Relaxed point defects in LiInO2 (R-3m)

Each is one defect in a periodic cell, named by the atoms that it adds and removes. Nearby atoms may have rearranged, and its site needn't be the most stable one. Unless it was free, the lattice is the bulk crystal's, which may come from another functional.

F in place of one O atom (FIn18Li18O35, charge +1), loosely relaxed in r2SCAN:
72
Lattice="-9.5271 0 0 -4.7636 8.2507 0 -3.1757 3.667 -9.9768" pbc="T T T"
Li -12.703 9.172 -9.959
O -7.938 4.57 -8.681
O -9.536 7.338 -8.681
O -6.343 7.336 -8.678
O -12.701 7.371 -8.706
O -14.257 10.061 -8.704
O -11.147 10.061 -8.704
O -11.152 4.555 -8.632
O -4.723 4.559 -8.632
O -7.936 10.128 -8.628
In -12.7 5.571 -7.554
In -9.589 10.963 -7.55
In -7.934 2.748 -7.468
In -9.522 5.5 -7.499
In -6.351 5.497 -7.495
In -14.287 8.249 -7.471
In -11.113 8.252 -7.468
In -7.939 8.251 -7.494
In -15.812 10.962 -7.546
O -9.553 3.666 -6.293
O -6.315 3.664 -6.293
O -11.129 6.389 -6.296
O -7.936 6.419 -6.29
O -4.741 6.39 -6.293
O -12.701 9.166 -6.276
O -9.511 9.197 -6.291
O -6.36 9.194 -6.288
F -3.17 3.667 -6.217
Li -6.327 1.836 -4.971
Li -7.943 4.596 -4.965
Li -12.704 7.332 -4.967
Li -9.503 7.326 -4.963
Li -6.368 7.338 -4.956
Li -14.288 10.073 -4.969
Li -10.953 4.683 -4.938
Li -4.914 4.708 -4.939
Li -7.921 9.904 -4.933
O -11.11 2.742 -3.706
O -4.767 2.743 -3.711
O -7.941 2.755 -3.699
O -12.706 5.508 -3.707
O -9.523 5.501 -3.702
O -6.35 5.505 -3.703
O -14.294 8.248 -3.688
O -11.11 8.246 -3.697
O -7.934 8.244 -3.702
In -7.935 0.92 -2.494
In -4.765 0.921 -2.495
In -1.58 0.92 -2.475
In -9.525 3.662 -2.491
In -6.348 3.661 -2.501
In -3.174 3.666 -2.534
In -11.117 6.42 -2.49
In -7.935 6.416 -2.489
In -4.756 6.423 -2.476
O -9.518 1.84 -1.282
O -6.348 1.836 -1.289
O -3.174 1.84 -1.297
O -11.12 4.581 -1.304
O -7.928 4.583 -1.296
O -4.757 4.581 -1.299
O -12.693 7.339 -1.281
O -9.52 7.34 -1.295
O -6.354 7.331 -1.284
Li -11.134 2.812 -0.049
Li -7.927 2.819 -0.044
Li -4.756 2.756 -0.025
Li -12.654 5.45 -0.043
Li -6.401 5.452 -0.043
Li -11.066 8.234 -0.042
Li -8.004 8.229 -0.043
Li -14.277 8.252 -0.016

F in place of one O atom (FIn18Li18O35, charge -1), loosely relaxed in r2SCAN:
72
Lattice="-9.5271 0 0 -4.7636 8.2507 0 -3.1757 3.667 -9.9768" pbc="T T T"
Li -6.351 3.661 -9.955
Li -4.85 6.406 -9.968
Li -6.402 9.054 -9.965
Li -9.518 9.128 -9.949
Li -12.672 9.159 -9.941
O -4.883 4.658 -8.852
O -7.93 9.887 -8.865
O -11.008 4.638 -8.832
O -7.938 4.561 -8.69
O -12.702 7.304 -8.658
O -9.531 7.315 -8.684
O -6.347 7.314 -8.685
O -14.301 10.073 -8.66
O -11.097 10.075 -8.666
In -4.649 2.787 -7.573
In -15.983 11.021 -7.561
In -12.71 5.376 -7.542
In -9.527 5.478 -7.503
In -6.349 5.475 -7.495
In -14.285 8.236 -7.469
In -11.114 8.233 -7.47
In -7.941 8.233 -7.485
In -12.701 10.986 -7.472
O -6.319 3.648 -6.294
O -9.562 3.65 -6.295
O -11.126 6.371 -6.289
O -7.939 6.393 -6.279
O -4.755 6.379 -6.279
O -12.698 9.153 -6.272
O -9.515 9.169 -6.285
O -6.361 9.16 -6.276
F -3.15 3.729 -5.483
Li -9.614 1.891 -5.026
Li -6.241 1.892 -5.048
Li -11.002 4.631 -4.967
Li -7.934 4.581 -4.976
Li -4.847 4.626 -4.971
Li -12.696 7.226 -5.004
Li -9.547 7.328 -4.973
Li -6.312 7.336 -4.98
Li -7.945 9.986 -4.966
O -4.814 2.718 -3.676
O -7.946 2.783 -3.697
O -9.53 5.5 -3.669
O -6.352 5.501 -3.684
O -14.315 8.231 -3.692
O -11.088 8.224 -3.693
O -7.942 8.253 -3.686
O -11.056 2.719 -3.647
O -12.703 5.576 -3.625
In -3.173 3.669 -2.584
In -12.697 9.169 -2.57
In -4.767 0.916 -2.479
In -1.584 0.916 -2.465
In -6.356 3.664 -2.483
In -7.934 6.419 -2.495
In -9.52 3.662 -2.45
In -11.117 6.425 -2.438
In -4.763 6.424 -2.447
O -9.49 1.812 -1.303
O -6.363 1.829 -1.318
O -3.187 1.866 -1.33
O -11.126 4.573 -1.295
O -7.935 4.6 -1.286
O -4.747 4.551 -1.327
O -9.509 7.332 -1.286
O -6.362 7.334 -1.298
O -12.702 7.385 -1.293
Li -9.444 0.06 -0.06
Li -6.391 0.049 -0.002
Li -7.903 2.672 0
Li -4.718 2.768 -0.01

F in place of one O atom (FIn18Li18O35, atomic moments summing to 0.8 μB), relaxed in r2SCAN:
72
Lattice="-9.5271 0 0 -4.7636 8.2507 0 -3.1757 3.667 -9.9768" pbc="T T T"
Li -12.686 3.67 -9.972
Li -12.702 9.171 -9.94
O -11.131 4.569 -8.676
O -7.936 4.57 -8.704
O -4.742 4.573 -8.675
O -9.534 7.342 -8.703
O -6.34 7.339 -8.7
O -12.701 7.372 -8.714
O -14.257 10.062 -8.712
O -11.145 10.063 -8.711
O -7.935 10.107 -8.672
In -12.7 5.556 -7.55
In -7.936 2.75 -7.465
In -9.522 5.501 -7.506
In -6.351 5.498 -7.501
In -14.288 8.249 -7.466
In -11.112 8.251 -7.464
In -7.938 8.251 -7.5
In -15.827 10.971 -7.544
In -9.573 10.974 -7.546
O -9.548 3.671 -6.276
O -6.324 3.67 -6.275
O -11.122 6.392 -6.278
O -7.937 6.419 -6.282
O -4.752 6.394 -6.275
O -12.703 9.165 -6.26
O -9.51 9.188 -6.273
O -6.363 9.184 -6.271
F -3.17 3.667 -6.112
Li -9.531 1.83 -4.981
Li -6.325 1.84 -4.989
Li -7.939 4.595 -4.991
Li -10.952 4.683 -4.965
Li -4.914 4.704 -4.965
Li -12.703 7.325 -4.982
Li -9.505 7.328 -4.989
Li -6.363 7.337 -4.982
Li -7.921 9.903 -4.96
O -11.104 2.738 -3.693
O -4.773 2.739 -3.704
O -7.941 2.754 -3.691
O -12.705 5.515 -3.695
O -9.524 5.5 -3.695
O -6.351 5.503 -3.698
O -14.295 8.247 -3.68
O -11.11 8.245 -3.69
O -7.935 8.245 -3.698
In -7.935 0.918 -2.496
In -4.763 0.919 -2.497
In -1.583 0.916 -2.473
In -9.524 3.664 -2.488
In -6.347 3.664 -2.502
In -3.177 3.665 -2.542
In -11.115 6.42 -2.487
In -7.935 6.416 -2.492
In -4.76 6.42 -2.474
O -9.517 1.839 -1.291
O -6.346 1.836 -1.299
O -3.177 1.843 -1.308
O -11.122 4.579 -1.309
O -7.927 4.583 -1.301
O -4.755 4.577 -1.309
O -12.693 7.34 -1.29
O -9.519 7.34 -1.3
O -6.356 7.33 -1.294
Li -11.139 2.81 -0.024
Li -7.926 2.808 -0.02
Li -4.753 2.757 -0.019
Li -12.658 5.447 -0.02
Li -6.399 5.455 -0.016
Li -11.072 8.239 -0.018
Li -8 8.231 -0.015
